Relaxed structures from a DFT study of Zr on Si's site in SiGe (F-43m)

They can include metastable forms and reference structures, such as a clean host or a free molecule. Learned potentials proposed many of the starting structures, and made any amorphous part.

A periodic cell (Ge128Si127Zr), relaxed in r2SCAN:
256
Lattice="-11.0935 11.0935 11.0935 11.0935 -11.0935 11.0935 11.0935 11.0935 -11.0935" pbc="T T T"
Si 9.7 9.706 -9.702
Ge 11.093 11.091 -8.321
Si 15.232 6.947 -6.905
Si 12.474 9.706 -6.927
Ge 8.331 11.085 -5.558
Ge 13.855 5.54 -5.531
Ge 11.09 8.311 -5.547
Si 6.932 6.922 -4.16
Si 12.475 6.934 -4.15
Si 9.707 9.701 -4.158
Si 6.953 12.486 -4.181
Si 15.25 4.158 -4.149
Ge 2.77 2.772 -2.77
Ge 19.41 2.771 -2.766
Ge 5.544 5.539 -2.772
Ge 11.088 5.535 -2.776
Ge 16.638 5.545 -2.766
Ge 8.324 8.306 -2.775
Ge 13.864 8.318 -2.766
Ge 5.608 11.024 -2.836
Ge 11.094 11.089 -2.773
Si 4.241 12.424 -1.469
Si 4.155 1.385 -1.383
Si 15.248 1.386 -1.386
Si 20.798 1.386 -1.381
Si 1.385 4.159 -1.383
Si 6.932 4.153 -1.386
Si 12.478 4.156 -1.386
Si 18.025 4.159 -1.38
Si 4.157 6.922 -1.385
Si 9.708 6.922 -1.384
Si 15.252 6.933 -1.38
Si 1.385 9.686 -1.37
Si 6.945 9.679 -1.366
Si 12.479 9.705 -1.381
Ge 2.769 0.002 0.004
Ge 8.321 0.004 0.001
Ge 19.408 -0.002 0.001
Ge -0.003 2.774 0.003
Ge 5.542 2.772 0.003
Ge 11.091 2.77 -0.001
Ge 16.635 2.77 0.001
Ge 2.765 5.547 0.007
Ge 8.317 5.539 0.002
Ge 13.863 5.543 0.001
Ge -0.027 8.332 0.03
Ge 5.537 8.304 0.011
Ge 11.09 8.316 0.001
Ge 8.322 11.091 0.003
Ge 5.613 13.888 -0.02
Ge 2.792 16.708 -0.02
Ge -0.004 19.417 0.003
Ge 2.658 11.062 0.115
Ge -0.032 13.756 0.11
Zr 2.599 13.692 0.174
Si 4.157 -1.383 1.391
Si 9.71 -1.382 1.384
Si 15.247 -1.388 1.387
Si 1.383 1.387 1.389
Si 6.93 1.386 1.387
Si 12.476 1.384 1.386
Si 18.024 1.386 1.388
Si -1.387 4.164 1.388
Si 4.155 4.159 1.387
Si 9.704 4.154 1.387
Si 15.248 4.156 1.388
Si 1.382 6.942 1.39
Si 6.932 6.924 1.391
Si 12.478 6.931 1.388
Si 4.142 9.686 1.388
Si 9.705 9.701 1.392
Si 6.932 12.464 1.402
Si 4.242 15.337 1.444
Si 1.37 18.027 1.402
Si -1.336 9.758 1.466
Ge 0.177 11.266 2.597
Ge 2.77 -2.77 2.776
Ge 8.331 -2.761 2.782
Ge 5.545 0.002 2.778
Ge 11.093 0 2.775
Ge 16.638 -0.005 2.772
Ge 2.769 2.774 2.775
Ge 8.315 2.773 2.775
Ge 13.862 2.769 2.771
Ge 5.534 5.548 2.777
Ge 11.088 5.546 2.772
Ge 16.635 5.543 2.769
Ge -0.003 5.552 2.775
Ge 2.742 8.332 2.8
Ge 8.31 8.32 2.775
Ge 5.517 11.089 2.777
Ge 11.09 11.094 2.773
Ge -2.76 13.836 2.798
Ge 2.663 13.756 2.806
Ge -0.005 16.611 2.777
Ge -2.774 19.405 2.776
Si 1.306 9.756 4.11
Si -1.334 12.4 4.107
Si 9.707 -4.162 4.165
Si 6.931 -1.385 4.165
Si 12.474 -1.393 4.16
Si 18.024 -1.392 4.159
Si -1.383 1.389 4.155
Si 4.153 1.386 4.161
Si 9.7 1.382 4.16
Si 15.25 1.383 4.156
Si -4.155 4.164 4.153
Si 1.384 4.164 4.159
Si 6.921 4.157 4.157
Si 12.475 4.157 4.156
Si -1.387 6.947 4.159
Si 4.144 6.937 4.16
Si 9.7 6.932 4.159
Si -4.147 9.708 4.159
Si 6.92 9.709 4.158
Si 4.143 12.479 4.181
Si 9.705 12.475 4.166
Si -4.155 15.238 4.159
Si 1.386 15.237 4.18
Si 6.945 15.233 4.188
Si -1.386 18.015 4.158
Ge 16.641 -2.788 5.541
Ge 13.863 -0.003 5.543
Ge 0.003 2.772 5.544
Ge 5.538 2.771 5.549
Ge 11.09 2.771 5.543
Ge 16.647 2.77 5.531
Ge 8.305 5.548 5.541
Ge -2.767 5.551 5.539
Ge 13.862 5.555 5.531
Ge 0.014 8.327 5.539
Ge 5.535 8.32 5.546
Ge 11.084 8.332 5.535
Ge -2.765 11.108 5.537
Ge 2.742 11.067 5.534
Ge 8.31 11.091 5.547
Ge -0.026 13.836 5.533
Ge -2.774 16.629 5.546
Ge 8.324 -5.545 5.561
Ge 5.548 -2.768 5.561
Ge 11.09 -2.774 5.555
Ge 2.772 -0.002 5.551
Ge 8.319 -0.002 5.555
Ge 2.768 5.547 5.552
Ge -5.547 13.862 5.551
Ge 5.538 13.856 5.563
Si 9.708 -6.937 6.945
Si 6.932 -4.16 6.944
Si 12.475 -4.17 6.933
Si 4.156 -1.384 6.945
Si 9.708 -1.385 6.945
Si 15.232 -1.415 6.92
Si 1.385 1.386 6.935
Si 6.922 1.383 6.933
Si 12.464 1.371 6.933
Si 9.678 4.14 6.92
Si -1.381 4.164 6.927
Si 4.152 4.159 6.934
Si 15.278 4.186 6.903
Si -4.148 6.946 6.921
Si 1.377 6.932 6.934
Si 6.921 6.933 6.933
Si 12.485 6.955 6.912
Si -1.386 9.708 6.92
Si 4.144 9.707 6.929
Si 9.7 9.708 6.935
Si -4.16 12.471 6.933
Si 1.383 12.477 6.925
Si 6.933 12.476 6.943
Si -6.935 15.247 6.934
Si -1.387 15.238 6.928
Ge 11.088 -5.545 8.331
Ge 8.32 -2.773 8.331
Ge 13.855 -2.789 8.328
Ge 5.548 -0.004 8.332
Ge 11.089 -0.004 8.349
Ge -2.758 2.77 8.312
Ge 2.772 2.77 8.324
Ge 8.303 2.763 8.327
Ge 13.886 2.794 8.253
Ge 0.003 5.542 8.324
Ge 5.538 5.545 8.322
Ge -5.533 5.562 8.305
Ge 11.024 5.611 8.256
Ge -2.766 8.328 8.316
Ge 2.768 8.315 8.32
Ge 8.305 8.326 8.318
Ge -5.551 11.098 8.323
Ge -0.003 11.091 8.314
Ge 5.534 11.089 8.318
Ge 11.088 11.095 8.321
Ge -2.779 13.862 8.319
Ge 2.765 13.859 8.319
Si 12.421 4.243 9.624
Si 9.706 -4.156 9.722
Si 6.938 -1.387 9.722
Si -1.384 1.383 9.709
Si 4.158 1.386 9.711
Si 9.685 1.387 9.723
Si -4.131 4.186 9.681
Si 1.385 4.156 9.711
Si 6.922 4.158 9.709
Si -1.381 6.94 9.702
Si 4.152 6.932 9.708
Si 9.678 6.947 9.727
Si -6.909 6.963 9.681
Si -4.154 9.713 9.702
Si 1.384 9.708 9.703
Si 6.921 9.709 9.71
Si -1.386 12.479 9.703
Ge 8.314 -5.547 11.098
Ge 5.547 -2.778 11.098
Ge 2.773 -0.002 11.097
Ge 8.332 -0.026 11.124
Ge 0.001 2.769 11.097
Ge 5.547 2.766 11.101
Ge 2.772 5.543 11.097
Ge 8.303 5.539 11.104
Ge -2.758 5.555 11.097
Ge -5.54 8.336 11.097
Ge 0.003 8.322 11.094
Ge 5.538 8.318 11.096
Ge 2.769 11.092 11.093
Si 6.932 -4.16 12.489
Si 4.163 -1.385 12.482
Si 1.387 1.384 12.483
Si 6.942 1.384 12.483
Si 9.686 4.144 12.479
Si -1.384 4.157 12.484
Si 4.158 4.156 12.481
Si 1.385 6.931 12.481
Si 6.923 6.934 12.484
Si -4.139 6.955 12.474
Ge 8.321 -8.321 13.863
Ge 2.772 -2.771 13.863
Ge 8.328 -2.765 13.852
Ge 5.552 -0.002 13.869
Ge -2.771 2.771 13.869
Ge 2.773 2.77 13.869
Ge 0.001 5.546 13.871
Ge 5.548 5.535 13.871
Ge -5.484 5.611 13.936
Ge 2.772 8.316 13.869
Si 4.163 -4.153 15.247
Si 1.388 -1.382 15.249
Si 4.163 1.385 15.252
Si 1.385 4.154 15.255
Si 4.156 6.922 15.251
Ge 5.55 -2.765 16.632
Ge 2.772 0.004 16.638
Ge -0.003 2.772 16.644
Ge 2.77 5.539 16.642
Si 4.163 -1.38 18.02
Si 1.385 1.385 18.029
Ge 2.769 -2.757 19.405
Si 1.382 -1.383 20.803

A periodic cell (Ge128Si127Zr), relaxed in HSE06:
256
Lattice="-11.1025 11.1025 11.1025 11.1025 -11.1025 11.1025 11.1025 11.1025 -11.1025" pbc="T T T"
Si 9.715 9.717 -9.716
Si 9.714 6.947 -6.934
Si 6.941 9.719 -6.942
Ge 5.554 8.323 -5.557
Ge 8.351 11.101 -5.573
Ge 5.555 13.879 -5.556
Ge 8.329 5.554 -5.548
Ge 11.106 8.327 -5.55
Si 9.714 4.168 -4.155
Si 6.941 6.939 -4.163
Si 12.493 6.908 -4.194
Si 4.173 9.718 -4.173
Si 9.722 9.715 -4.165
Si 6.977 12.494 -4.199
Si 4.169 15.272 -4.168
Ge 2.771 2.777 -2.773
Ge 8.325 2.774 -2.77
Ge 5.554 5.545 -2.778
Ge 16.645 5.542 -2.792
Ge 11.106 5.552 -2.775
Ge 2.794 8.322 -2.78
Ge 8.336 8.323 -2.779
Ge 13.876 8.307 -2.794
Ge 5.609 11.097 -2.833
Ge 2.781 13.884 -2.782
Si 4.262 12.51 -1.469
Si 4.149 1.39 -1.373
Si 9.714 1.386 -1.385
Si 15.264 1.393 -1.39
Si 6.941 4.16 -1.383
Si 12.495 4.162 -1.39
Si 4.173 6.929 -1.384
Si 9.722 6.937 -1.387
Si 1.448 9.734 -1.368
Si 6.951 9.709 -1.393
Si 12.493 9.703 -1.399
Ge 3.072 11.046 -0.056
Ge 2.77 -0.002 0.009
Ge 8.327 -0.001 0.004
Ge 13.873 0.008 -0.002
Ge 19.429 0.003 0
Ge 5.55 2.774 0.005
Ge 11.11 2.771 -0.002
Ge 16.655 2.78 -0.003
Ge 2.775 5.548 0
Ge 8.351 5.529 -0.001
Ge 13.882 5.553 -0.003
Ge 5.609 8.269 -0.005
Ge 11.105 8.327 0
Ge 0.022 8.353 0.023
Ge 8.329 11.101 -0.001
Ge 5.558 13.891 0
Ge 2.788 16.661 0
Zr 0.863 11.966 0.865
Si 4.162 -1.391 1.393
Si 15.251 -1.373 1.391
Si 1.384 1.389 1.385
Si 6.938 1.385 1.392
Si 12.486 1.384 1.39
Si 18.041 1.391 1.386
Si 9.729 4.149 1.391
Si 4.163 4.162 1.391
Si 15.266 4.164 1.387
Si 1.396 6.936 1.397
Si 6.977 6.902 1.392
Si 12.493 6.939 1.386
Si 4.262 9.632 1.408
Si -1.368 9.735 1.449
Si 9.717 9.715 1.387
Si 6.936 12.485 1.384
Si 4.067 15.17 1.392
Si 1.383 18.039 1.384
Ge 2.532 13.635 2.533
Ge 5.494 16.597 2.749
Ge 13.874 -2.774 2.777
Ge 19.427 -2.771 2.775
Ge 0.008 -0.002 2.771
Ge 5.553 -0.003 2.781
Ge 11.095 -0.007 2.776
Ge 16.653 0.004 2.775
Ge -2.774 2.777 2.773
Ge 2.774 2.774 2.775
Ge 8.329 2.772 2.778
Ge 13.877 2.775 2.775
Ge -0.001 5.548 2.776
Ge 5.555 5.546 2.777
Ge 11.106 5.551 2.775
Ge -2.78 8.322 2.795
Ge 2.781 8.32 2.782
Ge 8.331 8.325 2.775
Ge 5.558 11.101 2.789
Ge -2.783 13.884 2.782
Ge 8.318 13.876 2.775
Ge -0.001 16.661 2.789
Ge 2.774 19.421 2.775
Ge -0.056 11.047 3.075
Si 4.067 12.494 4.069
Si 1.391 15.17 4.069
Si 9.705 -4.165 4.169
Si 15.262 -4.163 4.164
Si 1.392 -1.391 4.163
Si 6.937 -1.397 4.17
Si 12.485 -1.389 4.166
Si -1.374 1.39 4.15
Si 4.164 1.386 4.165
Si 9.713 1.383 4.166
Si 15.266 1.39 4.163
Si 1.39 4.162 4.165
Si 6.94 4.159 4.164
Si 12.492 4.164 4.163
Si -1.385 6.929 4.174
Si 4.17 6.933 4.171
Si 9.718 6.941 4.161
Si -4.174 9.718 4.174
Si 6.947 9.714 4.168
Si -4.169 15.272 4.17
Si 6.911 15.254 4.153
Si 4.152 18.014 4.153
Si 1.407 9.632 4.264
Si -1.471 12.51 4.264
Ge 5.542 -2.793 5.543
Ge 13.878 0 5.549
Ge 11.102 2.775 5.549
Ge 8.323 5.555 5.546
Ge 13.879 5.555 5.547
Ge 11.1 8.352 5.529
Ge 5.494 13.851 5.495
Ge 2.748 16.597 5.495
Ge 13.876 -5.55 5.553
Ge 11.098 -2.771 5.56
Ge 2.78 -0.003 5.554
Ge 8.331 -0.005 5.56
Ge 0.003 2.774 5.551
Ge 5.553 2.774 5.554
Ge -2.78 5.545 5.555
Ge 2.776 5.546 5.556
Ge -5.558 8.323 5.555
Ge -0.006 8.269 5.611
Ge 5.553 8.329 5.554
Ge -2.834 11.097 5.61
Ge 2.788 11.101 5.559
Ge 8.326 11.107 5.552
Ge -5.557 13.879 5.556
Ge -0.001 13.891 5.559
Si 9.705 -6.934 6.938
Si 15.262 -6.939 6.941
Si 6.937 -4.165 6.938
Si 12.489 -4.162 6.941
Si 4.168 -1.397 6.938
Si 1.391 1.385 6.939
Si 6.941 1.386 6.942
Si 12.498 1.396 6.937
Si -1.384 4.16 6.942
Si 4.163 4.159 6.941
Si 9.718 4.173 6.93
Si -4.164 6.939 6.942
Si 6.939 6.941 6.94
Si 12.494 6.978 6.903
Si -6.943 9.719 6.942
Si 4.167 9.714 6.948
Si 9.714 9.722 6.937
Si 1.382 12.485 6.937
Si 6.908 12.493 6.909
Si 4.151 15.254 6.912
Si 9.724 -1.379 6.962
Si 1.391 6.902 6.979
Si -1.394 9.709 6.952
Si -4.201 12.494 6.979
Ge 11.098 -5.544 8.332
Ge 8.329 -2.774 8.33
Ge 0.002 -0.001 8.328
Ge 5.559 -0.004 8.332
Ge -2.772 2.774 8.326
Ge 2.776 2.772 8.33
Ge 8.322 2.794 8.323
Ge -5.549 5.554 8.33
Ge 5.545 5.555 8.324
Ge 11.097 5.61 8.27
Ge -2.78 8.323 8.337
Ge 2.774 8.325 8.332
Ge 8.323 8.336 8.324
Ge -0.002 11.101 8.33
Ge 5.551 11.107 8.327
Ge 2.773 13.876 8.319
Ge 8.307 13.876 8.308
Ge 11.125 0.022 8.354
Ge -0.003 5.529 8.353
Ge -5.574 11.101 8.353
Si 12.51 4.263 9.633
Si 6.937 -6.934 9.706
Si 12.485 -6.937 9.714
Si 4.168 -4.165 9.706
Si 9.724 -4.142 9.725
Si 6.96 -1.379 9.725
Si -1.386 1.386 9.716
Si 4.165 1.383 9.714
Si 9.735 1.448 9.736
Si 1.39 4.149 9.73
Si -4.156 4.167 9.715
Si 6.929 4.173 9.719
Si -6.936 6.947 9.715
Si -1.388 6.937 9.723
Si 4.16 6.941 9.72
Si 9.709 6.951 9.71
Si -9.717 9.717 9.716
Si -4.166 9.715 9.723
Si 1.386 9.715 9.718
Si 6.936 9.722 9.715
Si 9.702 12.493 9.703
Ge 11.047 3.072 11.048
Ge 11.095 -8.327 11.096
Ge 8.331 -5.544 11.099
Ge 5.559 -2.771 11.099
Ge 2.775 -0.007 11.096
Ge 8.353 0.022 11.126
Ge -0.003 2.77 11.111
Ge 5.548 2.775 11.103
Ge -2.776 5.552 11.108
Ge 2.774 5.551 11.107
Ge 8.269 5.61 11.098
Ge -5.551 8.327 11.108
Ge -0.001 8.327 11.106
Ge 11.101 8.329 11.102
Ge 5.528 8.352 11.101
Si 9.713 -6.937 12.486
Si 6.941 -4.162 12.49
Si 4.165 -1.389 12.486
Si 1.389 1.384 12.487
Si 6.936 1.396 12.499
Si -1.391 4.162 12.496
Si 4.162 4.164 12.493
Si 9.632 4.263 12.511
Si -4.195 6.908 12.494
Si 1.385 6.939 12.494
Si 6.902 6.978 12.495
Si -1.4 9.703 12.494
Ge 5.552 -5.55 13.877
Ge 2.776 -2.774 13.875
Ge -0.003 0.008 13.874
Ge 5.548 0 13.879
Ge 2.774 2.774 13.878
Ge -0.004 5.553 13.883
Ge 5.546 5.556 13.88
Ge -2.795 8.307 13.877
Si 6.939 -6.939 15.263
Si 4.163 -4.163 15.263
Si 1.389 -1.373 15.252
Si -1.391 1.393 15.265
Si 4.162 1.39 15.267
Si 1.386 4.164 15.267
Ge -2.793 5.542 16.646
Ge 2.774 0.004 16.654
Ge -0.004 2.78 16.656
Si 1.385 1.391 18.042
Ge 2.774 -2.771 19.428
Ge -0.001 0.003 19.43

A periodic cell (Ge128Si127Zr), relaxed in DD-r2SCAN (7.7% exact exchange):
256
Lattice="-11.077 11.077 11.077 11.077 -11.077 11.077 11.077 11.077 -11.077" pbc="T T T"
Si 9.693 9.696 -9.693
Ge 8.306 8.313 -8.308
Si 9.692 6.931 -6.918
Si 6.926 9.697 -6.925
Ge 8.333 11.076 -5.56
Ge 8.311 5.541 -5.535
Ge 5.543 8.305 -5.543
Ge 11.082 8.308 -5.537
Ge 5.543 13.848 -5.543
Si 4.15 4.154 -4.152
Si 6.926 6.924 -4.153
Si 12.465 6.895 -4.182
Si 4.165 9.696 -4.163
Si 9.701 9.693 -4.155
Si 6.962 12.466 -4.189
Si 4.161 15.238 -4.158
Si 9.692 4.158 -4.145
Ge 2.766 2.771 -2.766
Ge 8.306 2.768 -2.763
Ge 5.543 5.533 -2.772
Ge 11.082 5.539 -2.768
Ge 16.608 5.531 -2.784
Ge 2.788 8.3 -2.776
Ge 8.318 8.305 -2.772
Ge 13.845 8.29 -2.786
Ge 5.597 11.073 -2.825
Ge 2.776 13.853 -2.775
Si 4.252 12.48 -1.464
Si 4.14 1.387 -1.369
Si 9.693 1.383 -1.381
Si 15.23 1.39 -1.386
Si 6.926 4.151 -1.379
Si 12.467 4.153 -1.386
Si 4.165 6.913 -1.381
Si 9.701 6.921 -1.384
Si 1.446 9.709 -1.368
Si 6.936 9.687 -1.389
Si 12.465 9.682 -1.395
Ge 3.063 11.012 -0.064
Ge 2.764 -0.002 0.009
Ge 8.308 0 0.004
Ge 13.841 0.009 -0.001
Ge 19.385 0.003 0
Ge 5.538 2.768 0.005
Ge 11.085 2.765 -0.001
Ge 16.618 2.774 -0.002
Ge 2.77 5.536 0.001
Ge 8.333 5.516 -0.001
Ge 13.851 5.541 -0.002
Ge 0.024 8.335 0.025
Ge 5.597 8.251 -0.004
Ge 11.08 8.308 0
Ge 8.31 11.076 0
Ge 5.546 13.858 0
Ge 2.781 16.624 0
Ge -0.001 19.388 0
Zr 0.879 11.956 0.879
Si 4.153 -1.387 1.391
Si 15.217 -1.369 1.388
Si 1.381 1.387 1.382
Si 6.923 1.383 1.389
Si 12.458 1.381 1.387
Si 18 1.388 1.383
Si 9.707 4.14 1.388
Si 4.155 4.153 1.388
Si 15.231 4.154 1.384
Si 1.394 6.921 1.395
Si 6.962 6.887 1.389
Si 12.465 6.923 1.383
Si 4.252 9.612 1.404
Si -1.369 9.709 1.447
Si 9.695 9.693 1.384
Si 6.921 12.458 1.381
Si 4.064 15.142 1.389
Si 1.38 17.999 1.381
Ge 2.541 13.619 2.542
Ge 5.486 16.563 2.745
Ge 13.843 -2.766 2.772
Ge 0.008 -0.002 2.765
Ge 5.541 -0.003 2.775
Ge 11.07 -0.006 2.77
Ge 16.615 0.004 2.769
Ge -2.767 2.771 2.767
Ge 2.768 2.768 2.769
Ge 8.31 2.766 2.772
Ge 13.845 2.768 2.769
Ge 0 5.536 2.771
Ge 5.543 5.534 2.771
Ge 11.081 5.538 2.769
Ge -2.777 8.3 2.789
Ge 2.776 8.302 2.777
Ge 8.313 8.306 2.769
Ge 5.546 11.076 2.782
Ge 8.301 13.845 2.769
Ge -2.775 13.853 2.777
Ge -0.001 16.623 2.782
Ge 2.768 19.378 2.769
Ge -0.065 11.012 3.064
Si -1.37 1.387 4.141
Si 4.065 12.465 4.065
Si 1.388 15.142 4.065
Si 6.898 15.221 4.144
Si 4.143 17.975 4.144
Si 9.684 -4.154 4.16
Si 15.227 -4.152 4.155
Si 1.39 -1.387 4.154
Si 6.922 -1.393 4.16
Si 12.457 -1.385 4.157
Si 4.154 1.384 4.155
Si 9.692 1.381 4.157
Si 15.232 1.387 4.154
Si -4.153 4.154 4.151
Si 1.387 4.153 4.155
Si 6.924 4.151 4.155
Si 12.464 4.155 4.154
Si -1.381 6.913 4.165
Si 4.161 6.918 4.161
Si 9.697 6.926 4.152
Si -4.164 9.696 4.165
Si 6.931 9.693 4.158
Si -4.159 15.238 4.162
Si 1.403 9.612 4.253
Si -1.465 12.48 4.253
Ge 13.845 -5.538 5.54
Ge 5.531 -2.785 5.532
Ge 11.073 -2.764 5.548
Ge 2.774 -0.003 5.542
Ge 8.313 -0.003 5.548
Ge 13.847 0 5.537
Ge 0.004 2.769 5.539
Ge 5.539 2.768 5.54
Ge 11.077 2.77 5.537
Ge -2.773 5.533 5.544
Ge 2.77 5.534 5.544
Ge 8.304 5.543 5.533
Ge 13.847 5.543 5.534
Ge -5.544 8.305 5.544
Ge 5.541 8.311 5.542
Ge 11.075 8.333 5.517
Ge 2.781 11.076 5.547
Ge 8.308 11.082 5.54
Ge -5.543 13.848 5.544
Ge 5.486 13.821 5.487
Ge -0.001 13.858 5.547
Ge 2.744 16.563 5.487
Ge -0.005 8.251 5.598
Ge -2.826 11.073 5.598
Si 9.684 -6.917 6.923
Si 6.922 -4.155 6.923
Si 12.461 -4.153 6.924
Si 4.16 -1.393 6.923
Si 9.703 -1.374 6.946
Si 1.388 1.383 6.924
Si 6.923 1.384 6.924
Si 12.471 1.394 6.922
Si -1.38 4.151 6.927
Si 4.154 4.151 6.925
Si 9.696 4.165 6.914
Si -4.154 6.924 6.927
Si 6.923 6.926 6.924
Si 12.466 6.962 6.888
Si -6.926 9.697 6.927
Si -1.39 9.687 6.937
Si 4.158 9.692 6.932
Si 9.692 9.701 6.921
Si 1.38 12.457 6.922
Si 6.895 12.465 6.895
Si 4.143 15.221 6.898
Si 1.389 6.887 6.963
Si -4.19 12.466 6.963
Ge 11.073 -5.53 8.314
Ge 8.311 -2.766 8.312
Ge 0.003 0 8.309
Ge 5.547 -0.003 8.314
Ge 11.101 0.024 8.336
Ge -2.764 2.769 8.307
Ge 2.771 2.766 8.311
Ge 8.3 2.789 8.301
Ge -5.536 5.541 8.312
Ge -0.002 5.517 8.334
Ge 5.533 5.543 8.305
Ge 11.072 5.597 8.251
Ge -8.309 8.313 8.307
Ge -2.773 8.305 8.319
Ge 2.768 8.307 8.314
Ge 8.304 8.318 8.305
Ge -5.561 11.076 8.334
Ge -0.001 11.076 8.311
Ge 5.539 11.082 8.309
Ge 2.768 13.845 8.301
Ge 8.29 13.845 8.291
Si 12.48 4.252 9.613
Si 6.922 -6.917 9.685
Si 12.457 -6.921 9.693
Si 4.16 -4.155 9.685
Si 9.703 -4.131 9.703
Si 6.945 -1.374 9.703
Si -1.382 1.383 9.694
Si 4.156 1.381 9.693
Si 9.708 1.447 9.709
Si 1.387 4.14 9.708
Si -4.146 4.158 9.693
Si 6.913 4.165 9.696
Si -6.919 6.931 9.693
Si -1.385 6.921 9.701
Si 4.151 6.926 9.698
Si 9.687 6.936 9.688
Si -9.694 9.696 9.694
Si -4.156 9.693 9.701
Si 1.383 9.693 9.696
Si 6.921 9.701 9.693
Si 9.681 12.465 9.682
Ge 11.012 3.064 11.012
Ge 11.07 -8.307 11.071
Ge 8.313 -5.53 11.074
Ge 5.547 -2.764 11.074
Ge 2.769 -0.006 11.071
Ge 8.335 0.024 11.102
Ge -0.002 2.765 11.086
Ge 5.536 2.77 11.078
Ge -2.769 5.539 11.083
Ge 2.768 5.539 11.082
Ge 8.25 5.598 11.073
Ge -5.538 8.308 11.082
Ge 0 8.308 11.081
Ge 5.516 8.333 11.076
Si 9.692 -6.921 12.458
Si 6.923 -4.153 12.461
Si 4.156 -1.385 12.458
Si 1.386 1.381 12.459
Si 6.921 1.394 12.472
Si -1.387 4.153 12.468
Si 4.153 4.155 12.465
Si 9.612 4.252 12.481
Si -4.182 6.895 12.466
Si 1.382 6.923 12.466
Si 6.887 6.962 12.466
Si -1.396 9.682 12.466
Ge 5.539 -5.538 13.846
Ge 2.771 -2.766 13.844
Ge -0.002 0.009 13.842
Ge 5.536 0 13.848
Ge 2.768 2.768 13.846
Ge 5.534 5.543 13.848
Ge -2.787 8.29 13.846
Ge -0.003 5.541 13.852
Si 4.154 -4.152 15.228
Si 1.387 -1.369 15.218
Si -1.387 1.39 15.231
Si 4.153 1.387 15.232
Si 1.383 4.154 15.232
Ge 2.768 0.004 16.616
Ge -0.003 2.774 16.619
Ge -2.785 5.531 16.609
Si 1.382 1.388 18.001
Ge 0 0.003 19.386
